Relaxed surfaces of Se3Mg2AlTeLi (R-3m)

Miller indices refer to the conventional cell with roughly a = 4.0 Å, c = 80.3 Å. A slab's termination, or an adsorbate's site, needn't be the most stable one. Unless it was free, the lattice is the bulk crystal's, which may come from another functional.

A (12-32) slab (16 Al, 16 Li, 32 Mg, 48 Se and 16 Te atoms), relaxed in r2SCAN+rVV10 with the first 57 atoms held:
128
Lattice="10.6077 0 0 -4.5462 26.7218 0 0 0 27.0304" pbc="T T F"
Al 6.062 21.298 11.265
Se 6.062 23.592 11.34
Mg 8.335 11.613 11.386
Mg 0 1.366 11.488
Se -2.273 16.258 11.538
Te 0 6.286 11.649
Li 0 9.269 11.746
Se 0 13.146 11.873
Se -2.273 26.507 11.873
Li 0 17.023 12
Te 0 20.006 12.098
Se 2.273 10.034 12.209
Mg 0 24.926 12.259
Se 4.546 2.7 12.407
Mg 2.273 14.679 12.361
Al 4.546 4.994 12.482
Al 2.273 21.255 12.577
Mg 4.546 11.57 12.697
Se 2.273 23.549 12.652
Mg 6.819 1.323 12.799
Se 4.546 16.215 12.849
Te 6.819 6.243 12.96
Li 6.819 9.226 13.058
Se 6.819 13.103 13.185
Se 4.546 26.464 13.185
Li 6.819 16.98 13.312
Te 6.819 19.963 13.41
Se -1.515 9.991 13.521
Mg -3.788 24.883 13.571
Se 0.758 2.657 13.718
Mg -1.515 14.636 13.673
Al 0.758 4.951 13.793
Al -1.515 21.212 13.888
Mg 0.758 11.527 14.009
Se -1.515 23.506 13.964
Mg 3.031 1.28 14.111
Se 0.758 16.172 14.161
Te 3.031 6.2 14.272
Li 3.031 9.183 14.37
Se 3.031 13.06 14.497
Se 0.758 26.421 14.497
Li 3.031 16.937 14.624
Te 3.031 19.92 14.722
Se 5.304 9.948 14.833
Mg 3.031 24.84 14.883
Se 7.577 2.614 15.03
Mg 5.304 14.593 14.985
Al 7.577 4.908 15.105
Al 5.304 21.169 15.2
Mg 7.577 11.484 15.321
Se 5.304 23.463 15.275
Mg 9.85 1.237 15.423
Se 7.577 16.129 15.473
Te -0.758 6.157 15.584
Li -0.758 9.14 15.681
Se -0.758 13.017 15.808
Se -3.031 26.378 15.808
Se 9.27 2.484 6.903
Te 0.996 6.099 7.311
Al 9.566 4.628 7.592
Te 0.572 20.283 7.851
Mg 0.795 1.294 8.012
Li 1.136 9.431 7.983
Se -1.626 26.458 8.045
Se 5.372 2.562 8.16
Se 3.241 10.543 8.241
Se 2.888 23.894 8.483
Te 7.711 6.17 8.734
Li 7.912 10.748 8.766
Mg 0.507 24.984 8.765
Al 2.319 21.726 8.88
Mg 7.759 1.552 8.97
Al 5.606 4.642 8.954
Mg 5.174 11.846 9.304
Se 7.515 13.235 9.268
Te -3.289 20.189 9.312
Se 5.271 26.573 9.398
Se -0.526 10.184 9.536
Al 1.497 5.206 9.701
Al -0.965 21.106 9.768
Mg -2.983 25.061 9.801
Se 1.579 2.877 9.874
Mg 3.798 1.345 10.071
Mg -0.839 14.789 10.119
Se 1.338 16.151 10.14
Te 3.915 6.23 10.173
Mg 1.688 11.574 10.18
Se -0.892 23.449 10.195
Li 3.856 9.335 10.326
Te 3.694 20.231 10.629
Se 1.525 26.586 10.593
Se 6.241 9.954 10.738
Se 3.829 13.309 10.779
Li 3.396 17.083 10.806
Mg 3.793 24.915 10.896
Se 8.335 2.831 11.133
Al 8.341 5.141 11.153
Mg 6.233 14.606 11.225
Li -0.749 16.886 15.996
Al 1.323 21.485 16.02
Al 4.282 4.648 16.081
Se 1.643 9.842 16.164
Mg 1.461 14.517 16.218
Mg -0.932 24.677 16.156
Te -0.873 20.102 16.284
Mg 6.147 1.17 16.452
Se 3.799 2.457 16.506
Mg 3.673 11.538 16.452
Li 6.596 8.845 16.689
Se 1.507 23.584 16.796
Se 6.032 12.861 16.88
Se 3.634 16.195 16.888
Te 6.19 5.897 17.12
Se 3.853 26.479 17.059
Mg 6.003 24.974 17.212
Li 6.026 16.958 17.392
Se 8.506 10.045 17.517
Mg 0.127 11.325 17.519
Mg 8.101 14.582 17.488
Al -2.756 21.613 17.462
Te 5.815 20.144 17.578
Se -0.274 15.95 18.184
Se -2.415 23.728 18.222
Mg 4.655 14.299 18.347
Se 2.328 12.938 18.367
Li 1.96 15.451 18.822
Se 6.55 15.586 19.446
Li -1.846 16.187 19.952

A (12-35) slab (16 Al, 16 Li, 32 Mg, 48 Se and 16 Te atoms), relaxed in r2SCAN+rVV10 with the first 55 atoms held:
128
Lattice="10.6077 0 0 -0.7577 26.7969 0 0 0 26.7251" pbc="T T F"
Se 8.335 15.934 11.218
Al 6.062 20.981 11.192
Se 4.546 2.349 11.422
Se 0 12.809 11.401
Se 6.062 23.269 11.379
Al 4.546 4.638 11.609
Se 2.273 9.685 11.584
Mg 6.819 0.955 11.747
Li 0 16.676 11.717
Mg 2.273 14.316 11.963
Te 0 19.65 11.961
Te 6.819 5.861 12.148
Mg 4.546 11.195 12.146
Se 8.335 26.154 12.055
Li 6.819 8.836 12.392
Mg 0 24.556 12.363
Se 4.546 15.827 12.526
Al 2.273 20.874 12.5
Se 0.758 2.242 12.73
Se 6.819 12.702 12.709
Se 2.273 23.162 12.687
Al 0.758 4.53 12.917
Se 9.092 9.578 12.892
Li 6.819 16.569 13.025
Mg 3.031 0.848 13.055
Mg 9.092 14.209 13.271
Te 6.819 19.543 13.269
Se 4.546 26.047 13.363
Te 3.031 5.754 13.456
Mg 0.758 11.088 13.454
Li 3.031 8.729 13.7
Mg 6.819 24.449 13.671
Se 0.758 15.719 13.834
Al 9.092 20.767 13.808
Se 7.577 2.135 14.038
Se 3.031 12.595 14.017
Se 9.092 23.055 13.995
Al 7.577 4.423 14.225
Se 5.304 9.471 14.2
Li 3.031 16.461 14.333
Mg 9.85 0.741 14.362
Mg 5.304 14.102 14.579
Te 3.031 19.436 14.577
Se 0.758 25.94 14.671
Te 9.85 5.647 14.764
Mg 7.577 10.981 14.762
Li 9.85 8.622 15.008
Mg 3.031 24.342 14.979
Se 7.577 15.612 15.142
Al 5.304 20.66 15.116
Se 3.788 2.028 15.346
Se 9.85 12.488 15.325
Se 5.304 22.948 15.303
Al 3.788 4.316 15.533
Se 1.515 9.364 15.508
Li 0.993 9.967 7.129
Se 5.496 2.262 7.189
Se 3.224 10.522 7.652
Te 0.567 20.119 7.729
Te 7.83 5.872 7.822
Al 5.809 4.357 8
Se 8.983 26.269 8.218
Mg 7.62 1.017 8.258
Se 1.569 2.27 8.461
Se 2.885 23.69 8.523
Li 7.853 8.861 8.691
Mg 5.301 11.676 8.734
Se 7.515 13.114 8.838
Al 2.319 21.504 8.826
Se 9.986 9.962 8.889
Mg 0.506 24.76 8.87
Mg 3.96 1.206 9.193
Te 3.925 5.789 9.223
Te 7.313 19.97 9.183
Al 1.786 4.299 9.379
Li 3.75 9.105 9.611
Se 5.274 26.32 9.578
Mg 1.745 11.404 9.718
Mg 9.725 14.531 9.706
Al 9.641 20.85 9.686
Se 1.328 15.869 9.815
Mg 7.635 24.797 9.918
Se 8.394 2.533 10.186
Al 8.338 4.865 10.176
Se 6.113 9.659 10.197
Se 9.719 23.168 10.234
Mg 0.001 0.973 10.339
Se 3.862 13.014 10.324
Li 3.399 16.757 10.504
Te 3.695 19.939 10.508
Te 0.149 5.878 10.664
Mg 8.36 11.346 10.711
Mg 6.254 14.315 10.823
Se 1.526 26.275 10.771
Li -0.007 9.005 11.041
Mg 3.784 24.58 10.971
Mg 6.009 0.541 15.516
Li 9.859 16.339 15.704
Mg 1.464 13.963 15.807
Se 7.611 25.872 15.846
Mg 3.646 10.974 15.894
Al 1.322 20.938 15.948
Li 6.524 8.224 16.034
Te 6.134 5.28 16.181
Te 9.726 19.559 16.155
Mg 9.708 24.143 16.213
Se 6.028 12.27 16.393
Al 0.523 3.988 16.494
Se 3.631 15.605 16.561
Mg 2.356 0.53 16.696
Se 0.008 1.785 16.818
Se 1.516 22.994 16.826
Se 8.476 9.384 16.875
Mg 0.056 10.74 16.99
Mg 8.089 13.972 17.075
Li 6.023 16.346 17.1
Se 3.864 25.86 17.202
Mg 6.052 24.423 17.259
Al 7.851 21.047 17.379
Te 2.383 5.285 17.509
Te 5.829 19.551 17.45
Se -0.276 15.288 17.842
Se 2.321 12.274 17.882
Mg 4.652 13.638 17.926
Se 8.21 23.128 18.231
Li 1.96 14.769 18.455
Se 6.544 14.877 19.085
Li 8.757 15.454 19.614

A (1 2 -3 11) slab (16 Al, 16 Li, 32 Mg, 48 Se and 16 Te atoms), relaxed in r2SCAN+rVV10 with the first 55 atoms held:
128
Lattice="10.6077 0 0 -3.7885 27.1375 0 0 0 27.3198" pbc="T T F"
Se 2.273 22.237 11.418
Se 5.304 8.463 11.604
Te 6.819 18.579 11.648
Se 3.031 11.591 11.723
Te 9.85 4.603 11.797
Se 0.758 14.718 11.842
Se 3.788 0.945 12.027
Mg 2.273 26.663 12.216
Li -0.758 7.54 12.326
Mg 7.577 9.912 12.309
Al -1.515 19.745 12.303
Al 3.788 3.204 12.434
Mg 5.304 13.037 12.428
Li 3.031 15.409 12.41
Se 4.546 25.043 12.368
Mg 6.819 23.423 12.521
Se -1.515 22.004 12.71
Se 1.515 8.231 12.895
Te 3.031 18.346 12.94
Se -0.758 11.358 13.014
Te 6.062 4.37 13.089
Se 7.577 14.486 13.133
Se 0 0.712 13.319
Mg -1.515 26.431 13.507
Li 6.062 7.307 13.618
Mg 3.788 9.679 13.601
Al 5.304 19.512 13.594
Al 0 2.972 13.726
Mg 1.515 12.804 13.719
Li -0.758 15.176 13.702
Se 0.758 24.81 13.66
Mg 3.031 23.19 13.813
Se 5.304 21.771 14.001
Se 8.335 7.998 14.187
Te -0.758 18.113 14.231
Se 6.062 11.125 14.306
Te 2.273 4.138 14.38
Se 3.788 14.253 14.425
Se 6.819 0.479 14.61
Mg 5.304 26.198 14.799
Li 2.273 7.075 14.909
Mg 0 9.447 14.892
Al 1.515 19.279 14.886
Al 6.819 2.739 15.017
Mg 8.335 12.571 15.011
Li 6.062 14.943 14.994
Se -3.031 24.578 14.951
Mg -0.758 22.958 15.104
Se 1.515 21.539 15.293
Se 4.546 7.765 15.478
Te 6.062 17.88 15.523
Se 2.273 10.893 15.597
Te 9.092 3.905 15.672
Se 0 14.02 15.716
Se 3.031 0.247 15.902
Li 4.114 9.069 7.173
Te 7.458 19.475 7.472
Se 4.688 1.288 7.824
Se 6.323 9.601 7.754
Li 0.304 9.603 8.391
Se -0.907 22.941 8.618
Se 5.188 25.551 8.572
Al -1.391 20.717 8.741
Al 4.978 3.306 8.824
Te 6.987 4.843 8.803
Te 3.616 19.133 8.783
Mg 3.053 27.088 8.754
Se 2.543 9.048 8.955
Mg 8.226 10.7 9.02
Mg -3.294 23.975 9.065
Se 0.76 1.278 9.17
Se -0.043 12.049 9.19
Al 5.903 20.012 9.471
Li 6.843 7.932 9.577
Mg 3.16 0.064 9.712
Mg 4.777 10.291 9.849
Se 1.473 25.466 9.916
Mg 3.817 23.922 10.112
Te 3.12 4.629 10.212
Se 9.241 8.616 10.19
Mg 2.188 13.462 10.21
Te -0.064 18.975 10.24
Al 0.919 3.22 10.286
Se 5.917 22.252 10.261
Se 4.364 14.801 10.443
Se 6.862 11.929 10.679
Se 7.624 1.261 10.818
Al 2.361 19.964 10.824
Mg 6.053 26.847 10.821
Al 7.519 3.581 11.012
Li 3.023 7.771 10.974
Mg 0.819 10.154 11.102
Mg -0.001 23.586 11.121
Se -2.269 25.305 11.092
Li 6.436 15.615 11.223
Mg -1.349 13.13 11.297
Al -2.465 19.447 15.704
Mg 1.445 25.888 15.939
Mg 6.63 9.35 16.021
Li 9.457 6.925 16.142
Se 3.84 24.376 16.146
Mg 4.461 12.35 16.228
Mg 5.931 22.621 16.308
Li 2.302 14.885 16.355
Al 3.179 2.561 16.498
Se 9.041 10.549 16.627
Se -2.282 21.385 16.808
Se 0.945 7.691 16.879
Te 2.098 17.864 17.038
Al 4.208 19.237 17.034
Te 5.488 3.469 17.089
Mg 3.129 9.016 17.107
Se 6.679 13.859 17.13
Mg -2.168 25.757 17.102
Al -0.188 2.092 17.227
Se 6.089 27.012 17.336
Mg 2.293 22.761 17.373
Mg 0.572 12.171 17.451
Se 0.083 24.209 17.465
Li -1.549 14.397 17.726
Se 5.342 10.438 18.14
Se 4.476 21.246 18.095
Mg 7.681 11.749 18.307
Se 2.778 13.458 18.318
Te 1.625 3.294 18.445
Li 4.996 12.881 18.936
Se -0.984 12.813 19.56
Li 1.206 13.477 20.102
